Relaxed point defects in MgAlInTe4 (I-4)

Each is one defect in a periodic cell, named by the atoms that it adds and removes. Nearby atoms may have rearranged, and its site needn't be the most stable one. Unless it was free, the lattice is the bulk crystal's, which may come from another functional.

One interstitial In atom (Al8In9Mg8Te32, charge +3), loosely relaxed in r2SCAN+rVV10:
57
Lattice="-12.3959 0 0 0 -12.3959 0 -6.1979 -6.1979 12.2138" pbc="T T T"
Te -1.541 -7.832 1.426
Te -4.67 -4.555 1.419
Te -10.596 -10.971 1.581
Te -4.39 -10.957 1.614
Te -8.034 -7.657 1.6
Te -10.56 -4.737 1.618
Te -7.998 -1.419 1.552
Te -1.808 -1.444 1.596
In -6.326 -9.424 2.904
In -12.282 -2.975 2.909
In -3.108 -6.192 3.027
In -12.263 -9.434 3.188
In -6.349 -2.952 3.182
Te -10.744 -13.717 4.53
Te -4.584 -13.665 4.504
Te -14.012 -11.131 4.509
Te -7.857 -11.079 4.53
Te -10.759 -7.507 4.513
Te -7.836 -4.895 4.504
Te -4.712 -7.75 4.679
Te -13.877 -4.663 4.682
Al -12.376 -12.423 6.128
Al -6.218 -12.376 6.124
Mg -9.279 -9.285 6.135
Mg -9.305 -3.111 6.131
Mg -3.209 -15.354 6.221
Mg -15.37 -9.438 6.228
Al -12.334 -6.304 6.201
Al -6.255 -6.105 6.189
Te -13.691 -14.033 7.739
Te -7.507 -14.038 7.705
Te -11.08 -10.759 7.695
Te -4.896 -10.763 7.722
Te -7.49 -7.826 7.726
Te -11.096 -4.573 7.714
Te -4.871 -4.558 7.744
Te -13.711 -7.846 7.768
In -15.5 -12.4 9.141
In -9.299 -12.399 9.102
In -9.294 -6.198 9.134
In -15.496 -6.198 9.2
Te -13.873 -16.809 10.624
Te -7.69 -16.811 10.593
Te -17.117 -14.186 10.586
Te -10.921 -14.164 10.58
Te -13.896 -10.607 10.591
Te -7.679 -10.633 10.582
Te -17.134 -7.974 10.62
Te -10.912 -7.975 10.586
Al -9.392 -15.573 12.128
Mg -12.544 -12.506 12.081
Mg -18.447 -12.281 12.093
Al -9.211 -9.22 12.118
Al -15.517 -15.507 12.198
Al -15.493 -9.284 12.196
Mg -12.378 -6.199 12.176
Mg -6.21 -6.184 12.184

One interstitial In atom (Al8In9Mg8Te32, charge +1), relaxed in r2SCAN+rVV10:
57
Lattice="-12.3959 0 0 0 -12.3959 0 -6.1979 -6.1979 12.2138" pbc="T T T"
Mg -6.201 -6.149 0.025
Al -3.142 -3.109 0.023
Te -1.525 -7.807 1.24
Te -10.522 -11.018 1.487
Te -8.059 -7.632 1.534
Te -1.817 -1.401 1.536
Te -4.453 -10.887 1.594
Te -10.614 -4.679 1.568
Te -7.954 -1.466 1.584
Te -4.379 -4.772 1.668
In -6.413 -9.389 2.931
In -12.313 -2.909 2.908
In -12.254 -9.431 2.98
In -6.188 -3.099 3.036
In -14.474 -7.322 4.111
Te -4.633 -13.656 4.486
Te -10.731 -13.648 4.496
Te -14.014 -11.082 4.463
Te -7.922 -11.104 4.528
Te -10.794 -7.485 4.461
Te -7.88 -4.82 4.477
Te -4.951 -7.741 4.689
Te -13.857 -4.495 4.673
Mg -9.326 -15.461 6.104
Al -12.394 -12.377 6.08
Al -6.252 -12.382 6.115
Mg -9.329 -9.255 6.091
Mg -3.225 -15.326 6.185
Mg -15.499 -9.381 6.174
Al -12.357 -6.162 6.15
Al -6.375 -6.104 6.172
Te -13.698 -13.997 7.691
Te -7.553 -14.015 7.717
Te -4.898 -10.801 7.733
Te -11.112 -10.726 7.677
Te -13.734 -7.788 7.722
Te -7.576 -7.819 7.729
Te -11.044 -4.562 7.734
Te -4.914 -4.552 7.689
In -9.339 -12.364 9.116
In -15.521 -6.169 9.147
In -15.456 -12.39 9.151
In -9.358 -6.258 9.196
Te -17.114 -14.157 10.545
Te -13.868 -16.793 10.557
Te -7.75 -16.836 10.571
Te -10.981 -14.106 10.595
Te -13.872 -10.599 10.615
Te -7.751 -10.558 10.57
Te -17.119 -7.968 10.58
Te -10.986 -7.998 10.661
Mg -18.48 -12.235 12.018
Al -15.503 -15.483 12.13
Al -9.403 -15.527 12.105
Mg -6.219 -6.182 12.128
Mg -12.423 -18.564 12.19
Al -15.477 -9.253 12.183

One interstitial In atom (Al8In9Mg8Te32, charge +2, atomic moments summing to 0.6 μB), relaxed in r2SCAN+rVV10:
57
Lattice="-12.3959 0 0 0 -12.3959 0 -6.1979 -6.1979 12.2138" pbc="T T T"
Te -1.464 -7.904 1.29
Te -4.673 -4.556 1.419
Te -10.572 -10.986 1.592
Te -4.407 -10.951 1.606
Te -8.036 -7.668 1.585
Te -10.57 -4.718 1.604
Te -8.007 -1.417 1.564
Te -1.801 -1.439 1.593
In -6.356 -9.44 2.929
In -12.262 -2.943 2.934
In -12.281 -9.419 3.136
In -3.013 -6.255 3.098
In -6.325 -2.977 3.145
Te -10.708 -13.677 4.533
Te -4.601 -13.665 4.51
Te -14.011 -11.11 4.511
Te -7.885 -11.121 4.533
Te -10.784 -7.502 4.505
Te -7.843 -4.881 4.504
Te -4.824 -7.824 4.731
Te -13.788 -4.522 4.765
Mg -9.303 -15.501 6.134
Al -12.372 -12.409 6.121
Al -6.227 -12.382 6.137
Mg -9.298 -9.288 6.109
Mg -3.207 -15.333 6.232
Mg -15.416 -9.429 6.222
Al -12.324 -6.241 6.198
Al -6.286 -6.141 6.181
Te -13.677 -14.025 7.734
Te -7.512 -14.041 7.724
Te -11.083 -10.751 7.702
Te -4.894 -10.789 7.745
Te -7.509 -7.855 7.711
Te -13.719 -7.824 7.727
Te -11.053 -4.574 7.745
Te -4.882 -4.574 7.716
In -15.477 -12.41 9.147
In -9.303 -12.394 9.118
In -9.283 -6.236 9.144
In -15.501 -6.198 9.179
Te -13.88 -16.813 10.614
Te -7.691 -16.846 10.584
Te -17.106 -14.182 10.575
Te -10.925 -14.162 10.59
Te -13.893 -10.595 10.584
Te -7.698 -10.608 10.589
Te -17.132 -7.967 10.616
Te -10.932 -7.973 10.596
Al -9.375 -15.591 12.113
Mg -12.53 -12.476 12.099
Mg -18.442 -12.272 12.066
Al -9.255 -9.225 12.146
Mg -6.203 -18.577 12.196
Al -15.525 -15.514 12.194
Al -15.485 -9.275 12.191
Mg -12.389 -6.2 12.181

Te in place of one Mg atom (Al8In8Mg7Te33, charge +2), relaxed in r2SCAN+rVV10:
56
Lattice="-12.3959 0 0 0 -12.3959 0 -6.1979 -6.1979 12.2138" pbc="T T T"
Mg -6.2 -12.392 0.002
Te -12.369 -0.013 0.019
Al -3.134 -9.255 0.066
Al -9.263 -3.144 0.054
Te -4.41 -10.935 1.605
Te -7.961 -7.66 1.601
Te -1.769 -7.641 1.597
Te -10.634 -4.739 1.614
Te -4.433 -4.746 1.618
Te -7.989 -1.455 1.593
Te -10.486 -10.794 1.72
Te -1.949 -1.562 1.726
In -6.223 -3.106 3.047
In -6.169 -9.276 3.053
In -12.457 -9.236 3.134
In -12.373 -3.139 3.12
Te -10.785 -13.699 4.502
Te -4.572 -13.735 4.488
Te -14.029 -11.081 4.516
Te -7.792 -11.047 4.509
Te -10.76 -7.52 4.534
Te -4.565 -7.51 4.518
Te -14.028 -4.89 4.535
Te -7.832 -4.875 4.503
Mg -15.491 -15.484 6.109
Al -12.398 -12.393 6.117
Al -6.183 -12.393 6.101
Mg -9.285 -9.307 6.118
Mg -3.098 -9.291 6.102
Al -12.388 -6.197 6.12
Al -6.202 -6.189 6.086
Mg -9.293 -3.085 6.079
Te -13.699 -14.036 7.709
Te -7.52 -14.026 7.698
Te -11.085 -10.755 7.7
Te -4.866 -10.763 7.709
Te -13.694 -7.846 7.711
Te -7.484 -7.838 7.701
Te -11.074 -4.541 7.696
Te -4.907 -4.544 7.687
In -15.451 -6.129 9.043
In -15.486 -12.412 9.132
In -9.297 -12.376 9.125
In -9.345 -6.266 9.059
Te -7.721 -16.751 10.531
Te -17.047 -8.075 10.471
Te -13.875 -16.834 10.614
Te -17.123 -14.162 10.607
Te -10.883 -14.188 10.592
Te -13.892 -10.621 10.611
Te -7.684 -10.616 10.618
Te -10.933 -7.961 10.615
Al -15.444 -15.423 12.156
Mg -12.383 -12.407 12.196
Mg -6.194 -12.387 12.198
Al -9.363 -9.36 12.175

Te in place of one Al atom (Al7In8Mg8Te33, charge +3), relaxed in r2SCAN+rVV10:
56
Lattice="-12.3959 0 0 0 -12.3959 0 -6.1979 -6.1979 12.2138" pbc="T T T"
Al -3.086 -9.306 0.014
Al -9.307 -3.066 0.007
Mg -6.198 -6.186 0.059
Mg -12.371 -6.188 0.153
Te -4.493 -10.97 1.513
Te -7.888 -1.408 1.492
Te -1.847 -1.423 1.539
Te -10.54 -10.969 1.562
Te -8.025 -7.657 1.583
Te -4.368 -4.734 1.594
Te -1.792 -7.703 1.661
Te -10.582 -4.655 1.686
In -6.305 -9.353 3.017
In -12.272 -9.268 2.964
In -12.534 -3.116 2.971
In -6.106 -3.036 3.01
Te -10.784 -13.705 4.401
Te -14.045 -11.06 4.36
Te -4.613 -7.565 4.392
Te -7.8 -4.805 4.404
Te -10.758 -7.543 4.546
Te -14.05 -4.848 4.545
Te -4.538 -13.702 4.583
Te -7.866 -11.098 4.574
Al -6.206 -6.195 5.974
Al -6.2 -12.398 6.134
Mg -3.148 -9.258 6.06
Al -12.406 -6.203 6.08
Mg -9.259 -3.116 6.082
Mg -9.249 -9.252 6.171
Mg -3.144 -3.141 6.185
Te -12.433 -12.397 6.256
Te -7.367 -7.855 7.648
Te -5.03 -4.538 7.641
Te -7.615 -13.958 7.714
Te -4.765 -10.841 7.693
Te -13.781 -7.793 7.676
Te -11.02 -4.616 7.664
Te -13.737 -14.493 8.229
Te -11.066 -10.346 8.161
In -15.662 -6.195 9.003
In -9.138 -6.198 9.005
In -15.566 -12.487 9.307
In -9.228 -12.309 9.302
Te -14.029 -16.662 10.4
Te -10.746 -8.144 10.389
Te -7.695 -16.834 10.623
Te -17.113 -7.946 10.623
Te -17.3 -14.183 10.666
Te -10.87 -14.107 10.681
Te -13.931 -10.671 10.673
Te -7.489 -10.618 10.667
Mg -12.351 -6.235 11.972
Mg -6.194 -18.579 12.196
Al -15.593 -15.401 12.201
Al -9.194 -9.394 12.197

Te in place of one In atom (Al8In7Mg8Te33, charge +1), relaxed in r2SCAN+rVV10:
56
Lattice="-12.3959 0 0 0 -12.3959 0 -6.1979 -6.1979 12.2138" pbc="T T T"
Mg -6.207 -6.167 -0.001
Al -9.278 -3.088 0
Mg -6.192 -0.033 0.001
Te -10.53 -11.008 1.522
Te -4.434 -10.934 1.598
Te -7.974 -7.667 1.572
Te -1.787 -7.665 1.637
Te -10.605 -4.713 1.587
Te -4.413 -4.741 1.605
Te -7.961 -1.479 1.616
Te -1.786 -1.488 1.555
In -6.21 -9.293 3.042
In -12.408 -3.099 3.022
Te -12.351 -9.353 3.124
In -6.184 -3.114 3.108
Te -10.824 -13.711 4.503
Te -4.556 -13.71 4.545
Te -14.254 -11.26 4.499
Te -7.815 -11.052 4.526
Te -4.614 -7.521 4.522
Te -10.589 -7.283 4.516
Te -14.004 -4.86 4.517
Te -7.852 -4.87 4.55
Mg -15.481 -15.503 6.13
Mg -9.334 -15.462 6.118
Al -12.472 -12.438 6.1
Al -6.193 -12.37 6.125
Mg -3.133 -9.297 6.105
Mg -9.279 -9.25 6.102
Al -6.226 -6.214 6.136
Al -12.358 -6.137 6.115
Te -11.117 -10.753 7.62
Te -13.679 -7.839 7.643
Te -7.516 -14.022 7.69
Te -4.887 -10.749 7.733
Te -4.883 -4.575 7.693
Te -13.72 -14.048 7.761
Te -7.513 -7.836 7.759
Te -11.091 -4.525 7.756
In -9.321 -12.378 9.084
In -15.475 -6.214 9.098
In -15.506 -12.388 9.162
In -9.307 -6.188 9.162
Te -13.862 -16.857 10.614
Te -7.675 -16.803 10.624
Te -17.127 -14.183 10.613
Te -7.709 -10.665 10.628
Te -13.879 -10.616 10.611
Te -17.08 -7.964 10.608
Te -10.922 -7.979 10.601
Te -10.885 -14.124 10.654
Al -15.453 -15.471 12.163
Al -9.317 -15.53 12.212
Mg -18.552 -12.38 12.201
Al -9.318 -9.314 12.197
Mg -6.228 -6.236 12.159

Mg in place of one Te atom (Al8In8Mg9Te31, charge +2), relaxed in r2SCAN+rVV10:
56
Lattice="-12.3959 0 0 0 -12.3959 0 -6.1979 -6.1979 12.2138" pbc="T T T"
Al -3.176 -3.096 0.02
Al -3.022 -9.264 0.071
Mg -12.423 -6.245 0.082
Te -7.993 -1.398 1.526
Te -4.402 -10.911 1.621
Te -8.037 -7.623 1.619
Te -10.615 -4.703 1.605
Te -4.533 -4.658 1.632
Te -1.866 -1.44 1.629
Te -1.458 -7.971 1.708
Mg -9.77 -11.879 2.845
In -11.872 -9.805 2.813
In -6.124 -9.203 2.979
In -12.474 -3.141 2.979
In -6.257 -3.05 3.169
Te -10.831 -7.569 4.442
Te -4.617 -13.643 4.519
Te -13.949 -11.044 4.465
Te -4.58 -7.446 4.483
Te -7.892 -4.858 4.517
Te -14.086 -4.845 4.471
Te -10.895 -13.804 4.606
Te -7.795 -10.843 4.61
Mg -3.064 -9.281 5.991
Al -12.435 -6.227 5.999
Mg -15.484 -15.43 6.089
Al -6.224 -12.385 6.141
Al -6.23 -6.172 6.091
Mg -9.285 -15.515 6.183
Al -12.498 -12.329 6.158
Mg -9.408 -9.117 6.203
Te -4.913 -10.668 7.638
Te -11.2 -4.543 7.639
Te -4.918 -4.496 7.645
Te -7.556 -13.969 7.734
Te -11.102 -10.744 7.719
Te -13.729 -7.825 7.654
Te -13.731 -14.005 7.764
Te -7.523 -7.764 7.752
In -15.545 -6.177 8.986
In -15.526 -12.287 9.064
In -9.394 -6.125 9.07
In -9.343 -12.346 9.197
Te -7.731 -16.769 10.544
Te -17.138 -14.115 10.544
Te -13.887 -16.905 10.589
Te -13.915 -10.581 10.616
Te -17.077 -7.953 10.553
Te -10.927 -7.95 10.586
Te -10.88 -14.139 10.721
Te -7.705 -10.644 10.719
Mg -6.658 -6.55 11.781
Al -15.192 -15.133 11.853
Mg -12.306 -18.557 12.197
Mg -12.42 -12.333 12.201
Al -15.556 -9.29 12.192

Mg in place of one Te atom (Al8In8Mg9Te31, charge +4), relaxed in r2SCAN+rVV10:
56
Lattice="-12.3959 0 0 0 -12.3959 0 -6.1979 -6.1979 12.2138" pbc="T T T"
Al -3.181 -3.125 0.002
Te -1.812 -7.58 1.425
Te -7.762 -1.611 1.37
Te -4.351 -10.904 1.626
Te -8.019 -7.597 1.598
Te -4.425 -4.77 1.619
Te -10.584 -4.729 1.603
Te -1.886 -1.451 1.605
In -6.072 -9.148 2.914
In -12.537 -3.211 2.881
In -6.133 -3.201 3.144
Mg -9.068 -12.634 3.276
In -12.926 -8.85 3.472
Te -4.625 -13.664 4.479
Te -14.109 -11.086 4.519
Te -4.552 -7.468 4.524
Te -10.813 -7.421 4.481
Te -14.092 -4.865 4.489
Te -7.862 -4.893 4.515
Te -11.001 -13.906 4.642
Te -7.709 -10.761 4.654
Mg -3.126 -15.44 6.07
Al -6.205 -6.173 6.111
Al -12.446 -6.101 6.113
Al -6.185 -12.414 6.156
Al -12.46 -12.277 6.192
Mg -3.189 -9.274 6.176
Mg -9.434 -9.127 6.216
Mg -9.261 -3.173 6.191
Te -13.742 -13.995 7.687
Te -7.551 -13.993 7.711
Te -11.106 -10.707 7.741
Te -4.975 -10.718 7.734
Te -13.709 -7.805 7.675
Te -7.528 -7.778 7.727
Te -11.157 -4.493 7.719
Te -4.92 -4.492 7.667
In -15.528 -6.145 9.006
In -15.522 -12.331 9.055
In -9.368 -6.142 9.078
In -9.309 -12.349 9.161
Te -7.7 -16.773 10.54
Te -17.113 -14.182 10.525
Te -17.036 -7.967 10.518
Te -13.827 -16.908 10.566
Te -10.942 -14.135 10.587
Te -13.892 -10.618 10.555
Te -7.702 -10.587 10.641
Te -10.919 -7.97 10.561
Mg -6.741 -6.681 11.656
Al -15.066 -15.067 11.764
Mg -12.208 -18.518 12.146
Al -9.332 -15.498 12.148
Mg -18.512 -12.351 12.138
Al -15.557 -9.372 12.115
Mg -12.382 -12.328 12.165

Mg in place of one Te atom (Al8In8Mg9Te31, charge -2), loosely relaxed in r2SCAN+rVV10:
56
Lattice="-12.3959 0 0 0 -12.3959 0 -6.1979 -6.1979 12.2138" pbc="T T T"
Mg -12.345 -6.526 0.045
Mg -11.919 -11.383 0.091
Al -9.07 -9.956 0.414
Te -1.674 -1.351 1.347
Te -7.942 -7.732 1.507
Te -10.627 -4.712 1.494
Te -4.392 -4.74 1.547
Te -4.431 -10.905 1.573
Te -7.886 -1.48 1.608
Te -1.85 -7.745 1.694
Mg -9.668 -11.726 2.522
In -12.377 -9.834 2.635
In -12.49 -3.074 2.829
In -6.101 -9.151 2.993
In -6.147 -3.188 3.082
Te -10.98 -7.716 4.291
Te -10.915 -13.683 4.439
Te -14.048 -4.761 4.442
Te -4.617 -13.717 4.476
Te -7.797 -10.869 4.533
Te -7.841 -4.918 4.493
Te -14.157 -11.087 4.567
Te -4.558 -7.442 4.571
Al -12.439 -6.257 5.912
Mg -9.322 -3.083 5.997
Mg -15.431 -15.38 6.142
Al -6.203 -12.364 6.091
Mg -3.172 -9.329 6.13
Mg -9.399 -9.121 6.073
Al -12.586 -12.373 6.154
Al -6.219 -6.18 6.158
Te -11.125 -4.602 7.496
Te -7.557 -14.029 7.619
Te -11.056 -10.774 7.615
Te -5.014 -10.695 7.622
Te -13.74 -7.806 7.622
Te -7.583 -7.786 7.736
Te -4.833 -4.533 7.679
Te -13.845 -13.886 7.818
In -9.299 -12.377 9.117
In -9.434 -6.18 9.147
In -15.403 -6.133 9.154
In -15.953 -12.477 9.636
Te -13.678 -16.837 10.561
Te -7.858 -16.791 10.59
Te -10.987 -14.082 10.568
Te -13.902 -10.416 10.581
Te -10.936 -8.095 10.561
Te -7.596 -10.783 10.681
Te -17.134 -7.524 10.898
Te -17.196 -15.012 11.256
Mg -12.487 -12.265 12.124
Mg -12.308 -6.243 12.138
Al -9.375 -15.391 12.199
Al -9.221 -9.305 12.167
Al -15.517 -9.198 12.174

Mg in place of one Te atom (Al8In8Mg9Te31, charge +3, atomic moments summing to 0.4 μB), loosely relaxed in r2SCAN+rVV10:
56
Lattice="-12.3959 0 0 0 -12.3959 0 -6.1979 -6.1979 12.2138" pbc="T T T"
Mg -12.375 -6.212 0.022
Al -3.051 -9.29 0.052
Te -7.976 -1.422 1.515
Te -4.396 -10.911 1.645
Te -1.455 -7.942 1.647
Te -8.064 -7.607 1.579
Te -10.607 -4.709 1.606
Te -4.509 -4.667 1.61
Te -1.875 -1.435 1.617
In -6.134 -9.167 2.933
In -12.518 -3.18 2.938
Mg -9.664 -12.041 3.004
In -12.083 -9.635 3.105
In -6.241 -3.082 3.154
Te -4.626 -13.66 4.509
Te -14.02 -11.132 4.523
Te -10.767 -7.524 4.496
Te -4.583 -7.434 4.453
Te -14.105 -4.882 4.458
Te -7.882 -4.88 4.508
Te -10.948 -13.863 4.632
Te -7.78 -10.796 4.62
Mg -3.086 -9.235 5.997
Al -12.454 -6.202 6.029
Mg -3.094 -15.448 6.08
Al -6.22 -12.39 6.129
Al -6.218 -6.174 6.09
Al -12.483 -12.358 6.217
Mg -9.245 -3.139 6.179
Mg -9.387 -9.132 6.267
Te -4.926 -10.65 7.608
Te -11.176 -4.534 7.631
Te -4.92 -4.496 7.646
Te -7.548 -13.965 7.727
Te -11.109 -10.747 7.746
Te -13.725 -7.826 7.66
Te -13.752 -14.021 7.779
Te -7.503 -7.755 7.77
In -15.538 -12.259 9.035
In -15.548 -6.172 8.989
In -9.384 -6.117 9.079
In -9.331 -12.355 9.202
Te -7.719 -16.755 10.539
Te -17.131 -14.118 10.49
Te -17.074 -7.961 10.54
Te -13.857 -16.924 10.568
Te -13.915 -10.568 10.592
Te -10.935 -7.936 10.575
Te -10.887 -14.141 10.712
Te -7.702 -10.626 10.696
Al -15.111 -15.063 11.733
Mg -6.688 -6.58 11.734
Mg -12.291 -18.549 12.207
Mg -12.415 -12.309 12.181
Al -15.56 -9.3 12.177
Al -9.378 -9.284 12.212

Mg in place of one Te atom (Al8In8Mg9Te31, charge -3, atomic moments summing to 0.5 μB), loosely relaxed in r2SCAN+rVV10:
56
Lattice="-12.3959 0 0 0 -12.3959 0 -6.1979 -6.1979 12.2138" pbc="T T T"
Mg -12.043 -11.513 0.112
Al -9.032 -9.985 0.454
Te -10.589 -4.764 1.438
Te -1.653 -1.327 1.353
Te -4.394 -10.924 1.545
Te -7.919 -7.743 1.516
Te -4.376 -4.721 1.489
Te -1.819 -7.742 1.637
Te -7.876 -1.502 1.596
Mg -9.674 -11.745 2.53
In -12.366 -9.844 2.62
In -12.47 -3.12 2.911
In -6.055 -9.156 3.055
In -6.123 -3.195 3.072
Te -11 -7.71 4.291
Te -4.608 -13.716 4.488
Te -10.89 -13.59 4.487
Te -7.844 -10.892 4.537
Te -7.841 -4.897 4.506
Te -14.181 -4.825 4.487
Te -14.156 -11.056 4.58
Te -4.496 -7.324 4.558
Al -12.5 -6.265 5.902
Mg -9.323 -15.429 5.984
Al -6.222 -12.353 6.07
Mg -3.176 -9.262 6.096
Mg -9.432 -9.143 6.068
Mg -15.464 -15.396 6.189
Al -12.59 -12.333 6.187
Al -6.191 -6.142 6.162
Te -11.155 -4.582 7.448
Te -7.54 -14.018 7.629
Te -5.017 -10.659 7.568
Te -13.729 -7.823 7.648
Te -11.083 -10.739 7.678
Te -7.598 -7.769 7.695
Te -13.901 -13.841 7.837
Te -4.867 -4.514 7.76
In -9.287 -12.359 9.125
In -9.463 -6.161 9.094
In -15.396 -6.135 9.17
In -16.051 -12.435 9.669
Te -7.865 -16.795 10.533
Te -13.892 -10.452 10.547
Te -13.654 -16.85 10.578
Te -10.978 -14.089 10.551
Te -10.913 -8.083 10.55
Te -7.564 -10.772 10.675
Te -17.113 -7.563 10.894
Te -17.196 -15.129 11.304
Mg -12.497 -12.294 12.115
Al -9.172 -9.266 12.15
Mg -12.279 -6.252 12.149
Al -9.368 -15.41 12.177
Mg -18.462 -12.751 12.195
Al -15.496 -9.245 12.163

Al in place of one Te atom (Al9In8Mg8Te31, charge +1), relaxed in r2SCAN+rVV10:
56
Lattice="-12.3959 0 0 0 -12.3959 0 -6.1979 -6.1979 12.2138" pbc="T T T"
Al -3.139 -3.13 0.02
Al -3.046 -9.29 0.088
Mg -12.368 -6.368 0.125
Al -9.02 -9.573 0.163
Te -8.071 -1.323 1.535
Te -4.448 -10.922 1.62
Te -7.958 -7.614 1.597
Te -10.624 -4.689 1.616
Te -4.547 -4.669 1.612
Te -1.859 -1.451 1.621
Te -1.51 -8.003 1.756
Al -9.68 -11.102 2.278
In -6.083 -9.112 2.99
In -12.417 -3.068 3.022
In -12.034 -9.81 3.114
In -6.315 -3.046 3.084
Te -4.679 -13.668 4.484
Te -10.829 -13.614 4.46
Te -7.884 -10.805 4.468
Te -10.866 -7.512 4.477
Te -7.867 -4.879 4.511
Te -14.074 -4.787 4.471
Te -14.087 -11.11 4.598
Te -4.517 -7.477 4.6
Mg -9.331 -15.446 6.032
Al -12.46 -6.168 6.038
Mg -3.121 -15.418 6.097
Al -6.296 -12.409 6.087
Al -6.202 -6.155 6.123
Al -12.474 -12.385 6.167
Mg -15.504 -9.325 6.184
Mg -9.429 -9.118 6.177
Te -11.13 -4.498 7.605
Te -7.585 -14.012 7.683
Te -11.095 -10.76 7.722
Te -4.954 -10.822 7.724
Te -13.708 -7.79 7.694
Te -7.527 -7.788 7.734
Te -4.899 -4.495 7.695
Te -13.727 -14.051 7.773
In -15.454 -6.1 9.084
In -9.384 -6.129 9.059
In -15.598 -12.515 9.233
In -9.312 -12.36 9.187
Te -13.722 -16.819 10.501
Te -7.739 -16.768 10.545
Te -17.062 -7.912 10.545
Te -13.984 -10.606 10.588
Te -10.889 -7.979 10.588
Te -10.86 -14.134 10.712
Te -7.659 -10.719 10.763
Te -17.003 -14.374 10.858
Mg -6.66 -6.544 11.781
Mg -12.346 -6.18 12.143
Mg -12.44 -12.337 12.161
Al -15.568 -9.273 12.204

Al in place of one Te atom (Al9In8Mg8Te31, charge +3), relaxed in r2SCAN+rVV10:
56
Lattice="-12.3959 0 0 0 -12.3959 0 -6.1979 -6.1979 12.2138" pbc="T T T"
Mg -6.137 -12.319 0.006
Al -3.188 -3.066 0.023
Al -2.997 -9.308 0.093
Mg -12.367 -6.268 0.078
Te -8.094 -7.632 1.54
Te -10.604 -4.688 1.622
Te -4.586 -4.591 1.634
Te -1.864 -1.399 1.615
Te -8.115 -1.275 1.598
Te -4.405 -10.925 1.656
Te -1.295 -8.11 1.695
In -6.177 -9.187 2.898
In -12.5 -3.133 2.934
In -11.82 -9.881 3.033
Al -9.789 -11.923 3.058
In -6.311 -3.012 3.19
Te -10.763 -7.596 4.447
Te -4.616 -7.461 4.418
Te -14.087 -4.843 4.443
Te -4.625 -13.645 4.523
Te -13.924 -11.138 4.488
Te -7.906 -4.884 4.496
Te -10.864 -13.821 4.64
Te -7.834 -10.858 4.605
Mg -3.067 -9.274 5.911
Al -12.442 -6.242 5.962
Mg -15.475 -15.437 6.094
Al -6.225 -6.182 6.067
Al -6.22 -12.404 6.151
Al -12.459 -12.342 6.235
Mg -9.215 -3.165 6.217
Mg -9.408 -9.136 6.274
Te -4.924 -10.62 7.575
Te -13.734 -7.851 7.599
Te -11.199 -4.553 7.586
Te -4.916 -4.514 7.624
Te -13.735 -13.998 7.798
Te -7.545 -13.963 7.757
Te -11.097 -10.746 7.791
Te -7.517 -7.758 7.756
In -15.546 -6.207 8.949
In -15.522 -12.202 9.031
In -9.416 -6.125 9.063
In -9.327 -12.359 9.25
Te -13.857 -16.936 10.512
Te -7.744 -16.764 10.51
Te -17.12 -14.079 10.46
Te -17.104 -7.966 10.506
Te -13.927 -10.504 10.634
Te -10.955 -7.922 10.605
Te -10.862 -14.136 10.788
Te -7.701 -10.65 10.767
Al -15.122 -15.088 11.684
Mg -6.674 -6.551 11.727
Mg -12.438 -12.288 12.193
Al -15.611 -9.241 12.2

Al in place of one Te atom (Al9In8Mg8Te31, charge +5), loosely relaxed in r2SCAN+rVV10:
56
Lattice="-12.3959 0 0 0 -12.3959 0 -6.1979 -6.1979 12.2138" pbc="T T T"
Al -3.196 -3.112 0.012
Te -1.831 -7.554 1.408
Te -7.823 -1.553 1.474
Te -4.323 -10.921 1.623
Te -8.048 -7.623 1.582
Te -10.576 -4.765 1.606
Te -4.445 -4.757 1.625
Te -1.893 -1.436 1.614
In -6.072 -9.158 2.834
In -12.561 -3.252 2.81
In -6.093 -3.218 3.223
Al -8.975 -12.77 3.433
In -12.924 -8.831 3.431
Te -4.598 -13.649 4.499
Te -14.072 -11.09 4.483
Te -4.593 -7.512 4.507
Te -10.815 -7.406 4.456
Te -7.868 -4.918 4.501
Te -14.087 -4.829 4.506
Te -10.937 -13.892 4.62
Te -7.746 -10.855 4.623
Mg -3.11 -15.42 6.11
Mg -3.176 -9.294 6.138
Al -6.214 -6.199 6.107
Al -12.443 -6.104 6.103
Al -6.154 -12.466 6.213
Al -12.432 -12.202 6.202
Mg -9.486 -9.118 6.201
Mg -9.192 -3.223 6.237
Te -13.699 -13.947 7.677
Te -4.987 -10.686 7.723
Te -13.711 -7.816 7.651
Te -7.56 -7.802 7.709
Te -11.164 -4.48 7.701
Te -4.922 -4.514 7.653
Te -7.542 -14.006 7.765
Te -11.102 -10.673 7.787
In -15.494 -12.27 9.05
In -15.524 -6.162 8.988
In -9.39 -6.141 9.076
In -9.313 -12.341 9.19
Te -13.817 -16.906 10.515
Te -7.702 -16.779 10.526
Te -17.085 -14.159 10.467
Te -17.054 -7.966 10.501
Te -10.957 -14.129 10.595
Te -13.887 -10.553 10.599
Te -10.95 -7.955 10.588
Te -7.708 -10.567 10.652
Mg -6.759 -6.688 11.645
Al -15.068 -15.082 11.725
Mg -12.223 -18.464 12.146
Al -9.325 -15.494 12.135
Mg -18.513 -12.366 12.105
Al -15.625 -9.365 12.125
Mg -12.401 -12.321 12.174
